Relaxed surfaces of BaP6Th5 (P-3m1)

Miller indices refer to the conventional cell with roughly a = 4.2 Å, c = 20.7 Å. A slab's termination, or an adsorbate's site, needn't be the most stable one. Unless it was free, the lattice is the bulk crystal's, which may come from another functional.

A (0001) slab with Ba beyond the crystal's formula (2 Ba, 6 P and 5 Th atoms), relaxed in r2SCAN:
13
Lattice="4.2013 0 0 -2.1006 3.6384 0 0 0 36.7531" pbc="T T F"
Ba 0 0 8.101
P 0 2.426 10.032
Th 2.101 1.213 11.673
P 0 0 13.359
Th 0 2.426 15.042
P 2.101 1.213 16.702
Th 0 0 18.377
P 0 2.426 20.051
Th 2.101 1.213 21.711
P 0 0 23.395
Th 0 2.426 25.08
P 2.101 1.213 26.721
Ba 0 0 28.652

A (0001) slab (2 Ba, 12 P and 10 Th atoms), relaxed in r2SCAN:
24
Lattice="4.2013 0 0 0 7.2768 0 0 0 36.7531" pbc="T T F"
Ba 0 0.071 8.213
P 2.101 6.104 10.02
P 0 2.391 10.133
Th 0 4.827 11.593
Th 2.101 1.242 11.67
P 2.101 3.661 13.345
P 0 7.252 13.357
Th 0 2.43 15.045
Th 2.101 6.062 15.053
P 2.101 1.216 16.704
P 0 4.852 16.708
Th 0 0.002 18.377
Th 2.101 3.636 18.377
P 0 2.422 20.049
P 2.101 6.063 20.045
Th 2.101 1.208 21.708
Th 0 4.853 21.7
P 2.101 3.663 23.396
P 0 7.254 23.408
Th 0 2.397 25.083
Th 2.101 6.088 25.161
P 2.101 1.247 26.62
P 0 4.811 26.734
Ba 2.101 3.567 28.54
